Relaxed structures from a DFT study of Ge on Cu's site at the 1/2⟨110⟩ edge dislocation in Cu (Fm-3m)

They can include metastable forms and reference structures, such as a clean host or a free molecule. Learned potentials proposed many of the starting structures, and made any amorphous part.

The defect in the dipole's cell (Cu743Ge), relaxed in PBEsol with the first 500 atoms held:
744
Lattice="39.2928 0 0 0.0652 24.6673 2.1821 0 0 8.7284" pbc="T T T"
Cu 5.089 1.185 0.643
Cu 7.713 1.241 0.63
Cu 12.999 1.242 0.629
Cu 15.63 1.194 0.639
Cu 10.354 1.254 0.627
Cu 18.799 7.198 0.646
Cu 26.096 0.787 0.714
Cu 28.706 0.751 0.716
Cu 31.32 0.75 0.717
Cu 33.928 0.782 0.716
Cu 23.487 0.863 0.704
Cu 36.534 0.855 0.705
Cu 20.872 0.974 0.684
Cu 39.145 0.963 0.687
Cu 2.47 1.083 0.664
Cu 18.251 1.096 0.66
Cu 4.413 7.314 0.707
Cu 16.393 7.328 0.745
Cu 6.801 7.376 0.841
Cu 14.007 7.36 0.882
Cu 9.194 7.347 0.952
Cu 11.606 7.337 0.968
Cu 11.69 3.262 1.247
Cu 1.09 3.043 1.344
Cu 19.637 3.057 1.338
Cu 3.714 3.163 1.313
Cu 6.355 3.248 1.277
Cu 14.358 3.248 1.267
Cu 17.007 3.177 1.303
Cu 9.016 3.266 1.251
Cu 35.009 8.998 1.342
Cu 27.433 2.8 1.384
Cu 30.016 2.782 1.385
Cu 32.599 2.797 1.386
Cu 35.184 2.846 1.381
Cu 22.25 2.94 1.364
Cu 24.846 2.852 1.379
Cu 37.776 2.931 1.367
Cu 37.483 9.075 1.36
Cu 0.648 9.191 1.385
Cu 3.089 9.328 1.43
Cu 37.361 15.303 1.44
Cu 5.526 9.432 1.498
Cu 15.269 9.433 1.52
Cu 0.508 15.44 1.487
Cu 2.964 15.559 1.514
Cu 5.437 15.64 1.531
Cu 7.921 15.679 1.546
Cu 12.893 15.679 1.548
Cu 10.399 9.442 1.607
Cu 12.832 9.444 1.587
Cu 7.966 9.455 1.571
Cu 10.407 15.689 1.554
Cu 10.356 5.27 1.825
Cu 13.034 5.269 1.841
Cu 4.961 5.233 1.935
Cu 15.742 5.24 1.909
Cu 7.671 5.276 1.856
Cu 21.044 5.02 2.031
Cu 38.989 5.01 2.039
Cu 2.3 5.124 2.001
Cu 18.425 5.138 1.986
Cu 28.745 4.833 2.072
Cu 31.298 4.831 2.073
Cu 23.625 4.925 2.056
Cu 26.189 4.862 2.068
Cu 33.853 4.858 2.071
Cu 36.414 4.918 2.061
Cu 36.209 11.102 2.103
Cu 38.665 11.208 2.132
Cu 1.818 11.341 2.164
Cu 4.266 11.46 2.203
Cu 6.72 11.522 2.248
Cu 36.041 17.319 2.158
Cu 38.456 17.451 2.243
Cu 32.718 23.4 2.246
Cu 35.344 23.451 2.234
Cu 37.963 23.549 2.213
Cu 1.288 23.669 2.191
Cu 19.561 23.681 2.189
Cu 3.9 23.779 2.171
Cu 16.947 23.789 2.17
Cu 6.506 23.856 2.16
Cu 9.114 23.892 2.158
Cu 11.727 23.894 2.159
Cu 14.338 23.862 2.16
Cu 9.175 11.532 2.286
Cu 11.625 11.528 2.291
Cu 14.078 11.518 2.26
Cu 1.626 17.575 2.27
Cu 4.123 17.67 2.273
Cu 6.636 17.729 2.274
Cu 14.188 17.732 2.275
Cu 9.154 17.755 2.276
Cu 11.671 17.755 2.277
Cu 3.779 1.138 2.835
Cu 6.399 1.22 2.817
Cu 14.316 1.224 2.814
Cu 16.941 1.15 2.831
Cu 9.031 1.251 2.81
Cu 11.678 1.251 2.809
Cu 32.547 6.896 2.782
Cu 35.064 6.934 2.784
Cu 37.572 7.008 2.784
Cu 0.765 7.115 2.794
Cu 3.209 7.248 2.841
Cu 30.013 0.746 2.898
Cu 24.791 0.82 2.893
Cu 27.4 0.765 2.898
Cu 32.625 0.761 2.899
Cu 35.231 0.814 2.894
Cu 22.18 0.915 2.877
Cu 37.838 0.906 2.879
Cu 1.16 1.023 2.858
Cu 19.562 1.036 2.854
Cu 17.591 7.269 2.869
Cu 37.408 13.226 2.871
Cu 0.561 13.357 2.907
Cu 3.01 13.484 2.937
Cu 5.608 7.36 2.953
Cu 15.2 7.36 2.996
Cu 5.47 13.57 2.965
Cu 7.936 13.607 2.993
Cu 10.403 13.612 3.007
Cu 12.869 13.604 2.997
Cu 0.148 19.567 3.039
Cu 2.738 19.674 3.008
Cu 5.306 19.753 2.991
Cu 7.864 19.8 2.985
Cu 10.417 19.815 2.985
Cu 12.971 19.803 2.987
Cu 15.529 19.76 2.993
Cu 12.81 7.347 3.118
Cu 7.995 7.365 3.088
Cu 36.807 19.45 3.092
Cu 10.399 7.336 3.155
Cu 7.683 3.263 3.444
Cu 10.353 3.264 3.428
Cu 13.026 3.259 3.437
Cu 20.946 2.996 3.534
Cu 39.077 2.984 3.539
Cu 2.4 3.104 3.512
Cu 18.324 3.12 3.504
Cu 5.032 3.214 3.477
Cu 15.685 3.222 3.467
Cu 33.767 8.975 3.517
Cu 36.248 9.031 3.533
Cu 26.14 2.821 3.565
Cu 28.725 2.787 3.567
Cu 31.308 2.786 3.568
Cu 33.891 2.817 3.567
Cu 23.549 2.892 3.555
Cu 36.479 2.884 3.558
Cu 38.715 9.129 3.553
Cu 1.87 9.259 3.587
Cu 4.307 9.389 3.643
Cu 36.143 15.245 3.589
Cu 38.58 15.371 3.648
Cu 14.05 9.445 3.74
Cu 16.489 9.4 3.664
Cu 6.747 9.452 3.719
Cu 1.733 15.503 3.684
Cu 4.199 15.605 3.705
Cu 6.678 15.664 3.721
Cu 9.164 15.687 3.733
Cu 11.65 15.686 3.735
Cu 14.135 15.665 3.723
Cu 38.032 21.527 3.731
Cu 1.356 21.648 3.703
Cu 3.956 21.751 3.683
Cu 6.545 21.821 3.673
Cu 14.296 21.827 3.674
Cu 16.885 21.76 3.683
Cu 9.128 21.856 3.671
Cu 11.711 21.858 3.672
Cu 9.183 9.448 3.778
Cu 11.615 9.441 3.786
Cu 35.399 21.422 3.766
Cu 9.018 5.274 4.016
Cu 11.693 5.269 4.009
Cu 17.093 5.196 4.133
Cu 6.315 5.265 4.074
Cu 14.385 5.262 4.051
Cu 24.909 4.889 4.246
Cu 35.132 4.884 4.25
Cu 22.338 4.968 4.228
Cu 37.699 4.961 4.234
Cu 0.993 5.065 4.204
Cu 19.741 5.077 4.194
Cu 3.622 5.183 4.154
Cu 27.468 4.844 4.253
Cu 30.021 4.828 4.255
Cu 32.575 4.841 4.255
Cu 34.978 11.068 4.271
Cu 37.438 11.149 4.3
Cu 0.595 11.273 4.329
Cu 5.203 23.822 4.347
Cu 15.642 23.831 4.346
Cu 7.809 23.879 4.34
Cu 10.42 23.897 4.341
Cu 13.033 23.882 4.341
Cu 3.041 11.406 4.365
Cu 5.492 11.499 4.407
Cu 15.305 11.501 4.418
Cu 37.243 17.382 4.391
Cu 0.389 17.517 4.444
Cu 31.399 23.391 4.43
Cu 34.033 23.419 4.424
Cu 36.653 23.495 4.406
Cu 39.272 23.609 4.384
Cu 2.595 23.727 4.363
Cu 18.253 23.739 4.361
Cu 7.948 11.531 4.452
Cu 10.4 11.53 4.475
Cu 12.851 11.526 4.461
Cu 2.872 17.626 4.455
Cu 5.379 17.704 4.455
Cu 7.895 17.745 4.457
Cu 12.93 17.747 4.459
Cu 10.413 17.758 4.459
Cu 20.872 0.974 5.048
Cu 2.47 1.083 5.029
Cu 18.251 1.096 5.024
Cu 5.089 1.185 5.007
Cu 7.713 1.241 4.994
Cu 12.999 1.242 4.993
Cu 15.63 1.194 5.003
Cu 10.354 1.254 4.991
Cu 31.288 6.888 4.963
Cu 33.806 6.911 4.966
Cu 36.32 6.966 4.966
Cu 38.819 7.058 4.969
Cu 1.993 7.179 4.992
Cu 18.799 7.198 5.011
Cu 36.183 13.174 5.033
Cu 26.096 0.787 5.079
Cu 28.706 0.751 5.08
Cu 31.32 0.75 5.081
Cu 33.928 0.782 5.08
Cu 23.487 0.863 5.068
Cu 36.534 0.855 5.07
Cu 39.145 0.963 5.051
Cu 4.413 7.314 5.071
Cu 16.393 7.328 5.109
Cu 38.631 13.289 5.072
Cu 1.784 13.423 5.105
Cu 4.239 13.533 5.133
Cu 6.801 7.376 5.206
Cu 14.007 7.36 5.246
Cu 6.703 13.594 5.162
Cu 9.17 13.612 5.185
Cu 11.636 13.61 5.187
Cu 14.101 13.593 5.167
Cu 38.132 19.508 5.243
Cu 1.447 19.623 5.204
Cu 4.023 19.717 5.18
Cu 6.586 19.781 5.169
Cu 9.141 19.811 5.166
Cu 11.694 19.812 5.167
Cu 14.249 19.785 5.171
Cu 9.194 7.347 5.316
Cu 11.606 7.337 5.332
Cu 35.464 19.403 5.313
Cu 6.355 3.248 5.641
Cu 14.358 3.248 5.632
Cu 9.016 3.266 5.615
Cu 11.69 3.262 5.612
Cu 27.433 2.8 5.749
Cu 35.184 2.846 5.746
Cu 22.25 2.94 5.728
Cu 24.846 2.852 5.743
Cu 37.776 2.931 5.731
Cu 1.09 3.043 5.708
Cu 19.637 3.057 5.702
Cu 3.714 3.163 5.677
Cu 17.007 3.177 5.668
Cu 35.009 8.998 5.707
Cu 37.483 9.075 5.724
Cu 30.016 2.782 5.75
Cu 32.599 2.797 5.75
Cu 0.648 9.191 5.75
Cu 3.089 9.328 5.794
Cu 37.361 15.303 5.804
Cu 5.526 9.432 5.862
Cu 15.269 9.433 5.884
Cu 7.966 9.455 5.936
Cu 0.508 15.44 5.851
Cu 2.964 15.559 5.878
Cu 5.437 15.64 5.896
Cu 7.921 15.679 5.91
Cu 10.407 15.689 5.918
Cu 12.893 15.679 5.912
Cu 36.717 21.469 5.93
Cu 39.343 21.589 5.898
Cu 2.658 21.703 5.874
Cu 5.251 21.791 5.859
Cu 7.837 21.843 5.854
Cu 13.003 21.847 5.855
Cu 15.589 21.798 5.86
Cu 10.42 21.861 5.854
Cu 10.399 9.442 5.971
Cu 12.832 9.444 5.951
Cu 34.075 21.391 5.966
Cu 7.671 5.276 6.22
Cu 10.356 5.27 6.189
Cu 13.034 5.268 6.205
Cu 18.425 5.138 6.35
Cu 4.961 5.233 6.299
Cu 15.742 5.24 6.273
Cu 28.745 4.833 6.436
Cu 31.298 4.831 6.437
Cu 23.625 4.925 6.421
Cu 26.189 4.862 6.432
Cu 33.853 4.858 6.435
Cu 36.414 4.918 6.425
Cu 21.044 5.02 6.395
Cu 38.989 5.01 6.403
Cu 2.3 5.124 6.365
Cu 36.209 11.102 6.468
Cu 38.665 11.208 6.496
Cu 1.818 11.341 6.528
Cu 36.041 17.319 6.522
Cu 3.9 23.779 6.536
Cu 16.947 23.789 6.534
Cu 6.506 23.856 6.524
Cu 9.114 23.892 6.523
Cu 11.727 23.894 6.523
Cu 14.338 23.862 6.525
Cu 4.266 11.46 6.567
Cu 6.72 11.522 6.612
Cu 9.175 11.532 6.65
Cu 14.078 11.518 6.624
Cu 38.456 17.451 6.607
Cu 1.626 17.575 6.634
Cu 4.123 17.67 6.637
Cu 6.636 17.729 6.638
Cu 14.188 17.732 6.639
Cu 9.154 17.755 6.641
Cu 11.671 17.755 6.642
Cu 32.718 23.4 6.61
Cu 35.344 23.451 6.598
Cu 37.963 23.549 6.577
Cu 1.288 23.669 6.555
Cu 19.561 23.681 6.553
Cu 11.625 11.528 6.655
Cu 32.547 6.896 7.146
Cu 35.064 6.934 7.148
Cu 37.572 7.008 7.148
Cu 22.18 0.915 7.241
Cu 37.838 0.906 7.243
Cu 1.16 1.023 7.222
Cu 19.562 1.036 7.218
Cu 3.779 1.138 7.199
Cu 6.399 1.22 7.181
Cu 14.316 1.224 7.178
Cu 16.941 1.15 7.195
Cu 9.031 1.251 7.173
Cu 11.678 1.251 7.173
Cu 0.765 7.115 7.157
Cu 3.209 7.248 7.204
Cu 17.591 7.269 7.233
Cu 37.408 13.226 7.235
Cu 30.013 0.746 7.262
Cu 24.791 0.82 7.256
Cu 27.4 0.765 7.262
Cu 32.625 0.761 7.263
Cu 35.231 0.814 7.258
Cu 5.608 7.36 7.316
Cu 0.561 13.357 7.271
Cu 3.01 13.484 7.302
Cu 5.47 13.57 7.33
Cu 7.864 19.8 7.349
Cu 10.417 19.815 7.349
Cu 15.2 7.36 7.36
Cu 7.936 13.607 7.357
Cu 10.403 13.612 7.371
Cu 12.869 13.604 7.362
Cu 0.148 19.567 7.403
Cu 2.738 19.674 7.372
Cu 5.306 19.753 7.355
Cu 12.971 19.803 7.351
Cu 15.529 19.76 7.357
Cu 10.399 7.336 7.519
Cu 12.809 7.347 7.482
Cu 7.995 7.365 7.452
Cu 36.807 19.45 7.456
Cu 5.032 3.214 7.841
Cu 15.685 3.222 7.83
Cu 7.683 3.263 7.808
Cu 10.353 3.264 7.792
Cu 13.026 3.259 7.801
Cu 26.14 2.821 7.929
Cu 28.725 2.787 7.931
Cu 31.308 2.786 7.932
Cu 33.891 2.817 7.931
Cu 23.549 2.892 7.919
Cu 36.479 2.884 7.921
Cu 20.946 2.996 7.898
Cu 39.077 2.984 7.902
Cu 2.4 3.104 7.875
Cu 18.324 3.12 7.868
Cu 33.767 8.975 7.881
Cu 36.248 9.031 7.896
Cu 38.715 9.129 7.917
Cu 1.87 9.259 7.951
Cu 4.307 9.389 8.007
Cu 16.489 9.4 8.028
Cu 36.143 15.245 7.954
Cu 38.58 15.371 8.013
Cu 1.733 15.503 8.049
Cu 3.956 21.751 8.048
Cu 6.545 21.821 8.037
Cu 14.296 21.827 8.038
Cu 16.885 21.76 8.048
Cu 9.128 21.856 8.036
Cu 11.711 21.858 8.036
Cu 9.183 9.448 8.142
Cu 14.05 9.445 8.104
Cu 6.747 9.452 8.083
Cu 4.199 15.605 8.07
Cu 6.678 15.664 8.086
Cu 9.164 15.687 8.098
Cu 11.65 15.686 8.099
Cu 14.135 15.665 8.088
Cu 35.399 21.422 8.13
Cu 38.032 21.527 8.095
Cu 1.356 21.648 8.067
Cu 11.615 9.441 8.15
Cu 6.315 5.265 8.438
Cu 9.018 5.274 8.38
Cu 11.693 5.269 8.373
Cu 14.385 5.262 8.414
Cu 3.622 5.183 8.518
Cu 17.093 5.196 8.497
Cu 27.468 4.844 8.616
Cu 30.021 4.828 8.618
Cu 32.575 4.841 8.619
Cu 24.909 4.889 8.609
Cu 35.132 4.884 8.613
Cu 22.338 4.968 8.592
Cu 37.699 4.961 8.597
Cu 0.993 5.065 8.568
Cu 19.741 5.077 8.558
Cu 34.978 11.068 8.635
Cu 37.438 11.149 8.663
Cu 0.595 11.273 8.693
Cu 3.041 11.406 8.729
Cu 39.272 23.609 8.749
Cu 2.595 23.727 8.727
Cu 18.253 23.739 8.725
Cu 5.203 23.822 8.711
Cu 15.642 23.831 8.711
Cu 7.809 23.879 8.705
Cu 10.42 23.897 8.706
Cu 13.033 23.882 8.706
Cu 5.492 11.499 8.771
Cu 7.948 11.531 8.816
Cu 10.4 11.53 8.839
Cu 12.851 11.526 8.825
Cu 15.305 11.501 8.782
Cu 37.243 17.382 8.756
Cu 0.389 17.517 8.809
Cu 2.872 17.626 8.82
Cu 5.379 17.704 8.82
Cu 7.895 17.745 8.822
Cu 12.93 17.747 8.823
Cu 10.413 17.758 8.824
Cu 31.399 23.391 8.795
Cu 34.033 23.419 8.789
Cu 36.653 23.495 8.771
Cu 31.288 6.888 9.327
Cu 33.806 6.911 9.329
Cu 36.32 6.966 9.33
Cu 38.819 7.058 9.332
Cu 1.993 7.179 9.356
Cu 36.183 13.174 9.398
Cu 38.631 13.289 9.437
Cu 1.784 13.423 9.47
Cu 4.239 13.533 9.498
Cu 6.703 13.594 9.527
Cu 9.17 13.612 9.549
Cu 14.101 13.593 9.532
Cu 4.023 19.717 9.545
Cu 6.586 19.781 9.534
Cu 9.141 19.811 9.531
Cu 11.694 19.812 9.532
Cu 14.249 19.785 9.536
Cu 11.636 13.61 9.552
Cu 38.132 19.508 9.608
Cu 1.447 19.623 9.568
Cu 35.464 19.403 9.677
Cu 2.658 21.703 10.239
Cu 5.251 21.791 10.224
Cu 7.837 21.843 10.218
Cu 13.003 21.847 10.22
Cu 15.589 21.798 10.224
Cu 10.42 21.861 10.219
Cu 34.075 21.391 10.331
Cu 36.717 21.469 10.295
Cu 39.343 21.589 10.263
Cu 25.071 8.996 1.346
Cu 27.553 8.962 1.329
Cu 30.038 8.954 1.321
Cu 32.524 8.962 1.328
Cu 22.6 9.08 1.367
Cu 20.146 9.205 1.396
Cu 17.708 9.345 1.448
Ge 25.181 15.218 1.36
Cu 34.924 15.206 1.37
Cu 22.723 15.31 1.434
Cu 20.295 15.449 1.481
Cu 15.374 15.644 1.532
Cu 17.844 15.568 1.51
Cu 28.849 17.309 1.91
Cu 31.261 17.301 1.918
Cu 26.45 17.312 1.998
Cu 33.655 17.269 2.022
Cu 26.346 11.044 2.077
Cu 28.813 11.031 2.052
Cu 31.278 11.032 2.052
Cu 33.745 11.047 2.075
Cu 23.882 11.101 2.108
Cu 21.427 11.216 2.135
Cu 24.044 17.351 2.14
Cu 18.982 11.356 2.17
Cu 16.532 11.468 2.212
Cu 21.639 17.46 2.234
Cu 27.434 23.408 2.247
Cu 30.078 23.391 2.249
Cu 24.803 23.461 2.235
Cu 22.181 23.559 2.214
Cu 19.187 17.586 2.267
Cu 16.697 17.678 2.274
Cu 24.998 6.936 2.785
Cu 27.512 6.897 2.781
Cu 30.029 6.886 2.78
Cu 22.495 7.015 2.788
Cu 20.02 7.13 2.805
Cu 25.142 13.123 2.843
Cu 27.609 13.108 2.788
Cu 30.052 13.115 2.762
Cu 32.502 13.113 2.782
Cu 34.956 13.139 2.828
Cu 22.679 13.224 2.878
Cu 20.239 13.369 2.905
Cu 17.791 13.494 2.937
Cu 15.333 13.572 2.969
Cu 20.693 19.579 3.047
Cu 18.099 19.686 3.011
Cu 23.339 19.468 3.107
Cu 26.043 19.396 3.185
Cu 28.738 19.378 3.228
Cu 31.411 19.371 3.225
Cu 34.109 19.376 3.173
Cu 23.834 9.035 3.538
Cu 26.311 8.977 3.519
Cu 28.794 8.958 3.506
Cu 31.281 8.956 3.505
Cu 26.406 15.2 3.521
Cu 28.842 15.205 3.456
Cu 31.271 15.199 3.458
Cu 33.705 15.19 3.513
Cu 21.371 9.14 3.562
Cu 18.926 9.277 3.601
Cu 23.946 15.253 3.601
Cu 21.514 15.38 3.643
Cu 19.071 15.515 3.68
Cu 16.611 15.612 3.704
Cu 22.107 21.538 3.735
Cu 19.487 21.66 3.704
Cu 24.748 21.436 3.771
Cu 27.406 21.39 3.801
Cu 30.077 21.382 3.812
Cu 32.747 21.38 3.799
Cu 27.645 17.299 4.126
Cu 30.056 17.311 4.083
Cu 32.461 17.283 4.142
Cu 27.578 11.037 4.247
Cu 30.044 11.032 4.231
Cu 32.511 11.036 4.243
Cu 25.113 11.068 4.28
Cu 22.654 11.155 4.306
Cu 20.204 11.287 4.333
Cu 25.25 17.304 4.253
Cu 34.848 17.278 4.274
Cu 17.757 11.418 4.372
Cu 22.851 17.391 4.373
Cu 20.419 17.528 4.44
Cu 26.117 23.428 4.424
Cu 28.754 23.396 4.43
Cu 23.492 23.505 4.407
Cu 20.871 23.62 4.383
Cu 17.945 17.638 4.454
Cu 15.443 17.71 4.457
Cu 31.276 13.113 4.948
Cu 26.254 6.914 4.965
Cu 28.771 6.889 4.962
Cu 23.744 6.972 4.968
Cu 21.253 7.068 4.974
Cu 26.373 13.125 4.989
Cu 28.827 13.116 4.951
Cu 33.729 13.119 4.986
Cu 23.912 13.179 5.036
Cu 21.462 13.298 5.072
Cu 19.017 13.435 5.102
Cu 16.563 13.54 5.135
Cu 19.391 19.636 5.209
Cu 16.811 19.728 5.183
Cu 24.688 19.42 5.328
Cu 22.008 19.518 5.254
Cu 27.399 19.38 5.394
Cu 30.074 19.376 5.413
Cu 32.755 19.368 5.389
Cu 30.055 15.204 5.631
Cu 25.071 9.001 5.712
Cu 27.553 8.964 5.693
Cu 30.038 8.954 5.685
Cu 32.525 8.962 5.692
Cu 22.599 9.081 5.731
Cu 25.179 15.216 5.724
Cu 27.624 15.201 5.655
Cu 32.487 15.19 5.662
Cu 34.924 15.206 5.734
Cu 20.146 9.206 5.76
Cu 17.707 9.345 5.811
Cu 22.733 15.309 5.797
Cu 20.295 15.449 5.845
Cu 15.374 15.644 5.896
Cu 17.843 15.568 5.875
Cu 23.426 21.479 5.934
Cu 20.796 21.599 5.9
Cu 18.184 21.714 5.875
Cu 26.076 21.403 5.968
Cu 28.741 21.387 5.99
Cu 31.413 21.379 5.991
Cu 28.847 17.31 6.272
Cu 31.259 17.3 6.283
Cu 26.348 11.049 6.442
Cu 28.814 11.033 6.416
Cu 31.279 11.03 6.416
Cu 33.745 11.046 6.439
Cu 26.445 17.288 6.359
Cu 33.654 17.269 6.385
Cu 23.881 11.105 6.473
Cu 21.426 11.217 6.5
Cu 18.98 11.355 6.533
Cu 24.053 17.326 6.492
Cu 16.532 11.468 6.576
Cu 21.644 17.456 6.594
Cu 19.189 17.586 6.632
Cu 16.698 17.678 6.638
Cu 27.433 23.407 6.61
Cu 30.077 23.392 6.613
Cu 24.804 23.458 6.599
Cu 22.182 23.559 6.578
Cu 24.998 6.937 7.148
Cu 27.512 6.897 7.145
Cu 30.03 6.885 7.144
Cu 27.603 13.116 7.145
Cu 30.055 13.113 7.124
Cu 32.503 13.112 7.146
Cu 22.495 7.015 7.152
Cu 20.019 7.128 7.169
Cu 25.143 13.135 7.184
Cu 34.957 13.139 7.192
Cu 22.684 13.23 7.233
Cu 20.237 13.366 7.268
Cu 17.791 13.493 7.301
Cu 15.332 13.572 7.333
Cu 20.696 19.577 7.41
Cu 18.099 19.685 7.376
Cu 26.055 19.396 7.544
Cu 34.109 19.375 7.537
Cu 23.345 19.459 7.468
Cu 28.745 19.383 7.59
Cu 31.412 19.371 7.589
Cu 26.411 15.203 7.847
Cu 28.842 15.204 7.816
Cu 31.271 15.197 7.821
Cu 23.833 9.035 7.903
Cu 26.311 8.977 7.884
Cu 28.796 8.956 7.869
Cu 31.282 8.955 7.869
Cu 21.37 9.139 7.925
Cu 33.705 15.19 7.877
Cu 23.951 15.253 7.929
Cu 18.925 9.276 7.965
Cu 21.514 15.376 8.004
Cu 19.072 15.512 8.043
Cu 16.61 15.612 8.068
Cu 24.749 21.433 8.134
Cu 22.111 21.534 8.098
Cu 19.488 21.659 8.068
Cu 27.407 21.392 8.165
Cu 30.078 21.384 8.176
Cu 32.747 21.379 8.163
Cu 30.055 17.309 8.447
Cu 27.649 17.309 8.482
Cu 32.461 17.283 8.506
Cu 27.582 11.034 8.607
Cu 30.047 11.031 8.594
Cu 32.512 11.035 8.608
Cu 25.113 11.066 8.639
Cu 25.249 17.319 8.594
Cu 34.847 17.278 8.638
Cu 22.651 11.152 8.667
Cu 20.202 11.285 8.697
Cu 17.757 11.418 8.736
Cu 22.847 17.396 8.732
Cu 20.871 23.619 8.747
Cu 20.421 17.524 8.802
Cu 17.946 17.636 8.818
Cu 15.444 17.71 8.821
Cu 26.117 23.428 8.788
Cu 28.754 23.397 8.795
Cu 23.492 23.505 8.771
Cu 26.255 6.912 9.329
Cu 28.771 6.889 9.326
Cu 23.744 6.97 9.331
Cu 21.252 7.068 9.339
Cu 26.382 13.103 9.344
Cu 28.83 13.114 9.311
Cu 31.278 13.112 9.313
Cu 33.729 13.119 9.349
Cu 23.906 13.161 9.393
Cu 21.46 13.296 9.433
Cu 19.016 13.435 9.467
Cu 16.563 13.54 9.499
Cu 16.813 19.727 9.547
Cu 22.012 19.519 9.619
Cu 19.394 19.634 9.572
Cu 24.693 19.424 9.692
Cu 27.399 19.385 9.757
Cu 30.076 19.376 9.778
Cu 32.756 19.368 9.752
Cu 27.634 15.201 10.017
Cu 30.056 15.204 9.995
Cu 32.486 15.19 10.026
Cu 18.185 21.714 10.238
Cu 26.076 21.409 10.334
Cu 23.427 21.482 10.298
Cu 20.797 21.598 10.264
Cu 28.741 21.386 10.356
Cu 31.414 21.379 10.355
